Relaxed crystal structures

La3In5O12 (Ia-3d), relaxed in r2SCANh:
{"group": "Ia-3d", "cell": {"a": 13.337}, "sites": [["La", "24c", 0.125, 0, 0.25], ["In", "16a", 0, 0, 0], ["In", "24d", 0.375, 0, 0.25], ["O", "96h", 0.0243, 0.0584, 0.6503]]}

Ca2LaTaO6 (Pc), relaxed in r2SCANh:
{"group": "Pc", "cell": {"a": 5.653, "b": 5.891, "c": 9.912, "beta": 124.65}, "sites": [["Ca", "2a", 0, 0.1955, 0], ["Ca", "2a", 0.229, 0.2477, 0.746], ["La", "2a", 0.4614, 0.3029, 0.4912], ["Ta", "2a", 0.7271, 0.2474, 0.2438], ["O", "2a", 0.0668, 0.0679, 0.2988], ["O", "2a", 0.3909, 0.4279, 0.1935], ["O", "2a", 0.4834, 0.0306, 0.6764], ["O", "2a", 0.6168, 0.2977, 0.0167], ["O", "2a", 0.8461, 0.1954, 0.4743], ["O", "2a", 0.9695, 0.4713, 0.8133]]}

La3GaO6 (Cmc21), relaxed in r2SCANh:
{"group": "Cmc2_1", "cell": {"a": 9.391, "b": 11.811, "c": 5.675}, "sites": [["La", "4a", 0, 0.1053, 0], ["La", "8b", 0.1937, 0.3929, 0.0376], ["Ga", "4a", 0, 0.3084, 0.5754], ["O", "4a", 0, 0.2861, 0.2542], ["O", "4a", 0, 0.4544, 0.6989], ["O", "8b", 0.1513, 0.2402, 0.7364], ["O", "8b", 0.159, 0.0114, 0.2719]]}

CaLaMgTaO6 (Pc), relaxed in r2SCANh:
{"group": "Pc", "cell": {"a": 5.531, "b": 5.633, "c": 9.612, "beta": 125.04}, "sites": [["Ca", "2a", 0, 0.2029, 0], ["La", "2a", 0.4781, 0.2883, 0.4975], ["Mg", "2a", 0.2376, 0.2499, 0.7494], ["Ta", "2a", 0.7362, 0.2481, 0.2475], ["O", "2a", 0.0648, 0.0441, 0.2922], ["O", "2a", 0.4047, 0.448, 0.2039], ["O", "2a", 0.4887, 0.0356, 0.7028], ["O", "2a", 0.5852, 0.2735, 0.0055], ["O", "2a", 0.8982, 0.2214, 0.4927], ["O", "2a", 0.9844, 0.4654, 0.7981]]}

CaLaMgTaO6 (P21), relaxed in r2SCANh:
{"group": "P2_1", "cell": {"a": 5.533, "b": 5.627, "c": 7.883, "beta": 89.88}, "sites": [["Ca", "2a", 0.7614, 0.203, 0.003], ["La", "2a", 0.7414, 0.2863, 0.4999], ["Mg", "2a", 0.2498, 0.248, 0.756], ["Ta", "2a", 0.2504, 0.2476, 0.2369], ["O", "2a", 0.5337, 0.0421, 0.2956], ["O", "2a", 0.9646, 0.4479, 0.2064], ["O", "2a", 0.5424, 0.0274, 0.7005], ["O", "2a", 0.346, 0.2821, 0.0047], ["O", "2a", 0.1687, 0.2289, 0.4928], ["O", "2a", 0.9449, 0.4598, 0.7976]]}

CaLaMgSbO6 (P21), relaxed in r2SCANh:
{"group": "P2_1", "cell": {"a": 5.537, "b": 5.613, "c": 7.879, "beta": 89.86}, "sites": [["Ca", "2a", 0.7621, 0.203, 0.0024], ["La", "2a", 0.7425, 0.283, 0.5006], ["Mg", "2a", 0.2498, 0.2467, 0.7607], ["Sb", "2a", 0.2523, 0.2471, 0.2411], ["O", "2a", 0.5319, 0.0393, 0.2957], ["O", "2a", 0.9659, 0.4486, 0.2088], ["O", "2a", 0.54, 0.025, 0.7007], ["O", "2a", 0.3463, 0.2828, 0.0058], ["O", "2a", 0.1741, 0.2318, 0.4919], ["O", "2a", 0.9451, 0.4596, 0.7946]]}

CaLaMgSbO6 (Pc), relaxed in r2SCANh:
{"group": "Pc", "cell": {"a": 5.531, "b": 5.617, "c": 9.611, "beta": 125.07}, "sites": [["Ca", "2a", 0, 0.2042, 0], ["La", "2a", 0.4787, 0.2862, 0.4987], ["Mg", "2a", 0.2384, 0.2494, 0.7501], ["Sb", "2a", 0.737, 0.2494, 0.2484], ["O", "2a", 0.0617, 0.0432, 0.2911], ["O", "2a", 0.4065, 0.4511, 0.2039], ["O", "2a", 0.489, 0.0323, 0.7047], ["O", "2a", 0.5841, 0.2721, 0.0059], ["O", "2a", 0.901, 0.2228, 0.4927], ["O", "2a", 0.9848, 0.4652, 0.7972]]}

SrCaLaBiO6 (Pc), relaxed in r2SCANh:
{"group": "Pc", "cell": {"a": 5.833, "b": 6.05, "c": 10.214, "beta": 124.92}, "sites": [["Sr", "2a", 0, 0.2029, 0], ["Ca", "2a", 0.2635, 0.2452, 0.7499], ["La", "2a", 0.5266, 0.3076, 0.4971], ["Bi", "2a", 0.7633, 0.2472, 0.2504], ["O", "2a", 0.1195, 0.2064, 0.4861], ["O", "2a", 0.4271, 0.3003, 0.0136], ["O", "2a", 0.5273, 0.0664, 0.308], ["O", "2a", 0.6319, 0.4744, 0.8141], ["O", "2a", 0.8733, 0.0453, 0.688], ["O", "2a", 0.9984, 0.4436, 0.2013]]}

SrCaLaBiO6 (P21), relaxed in r2SCANh:
{"group": "P2_1", "cell": {"a": 5.828, "b": 6.035, "c": 8.402, "beta": 90.11}, "sites": [["Sr", "2a", 0.7366, 0.203, 0.0022], ["La", "2a", 0.7617, 0.3059, 0.4993], ["Ca", "2a", 0.2502, 0.2524, 0.7559], ["Bi", "2a", 0.2526, 0.2503, 0.2502], ["O", "2a", 0.362, 0.206, 0.4907], ["O", "2a", 0.1499, 0.2963, 0.0173], ["O", "2a", 0.9648, 0.0599, 0.3157], ["O", "2a", 0.5772, 0.454, 0.796], ["O", "2a", 0.9382, 0.0318, 0.6777], ["O", "2a", 0.5501, 0.4298, 0.2136]]}
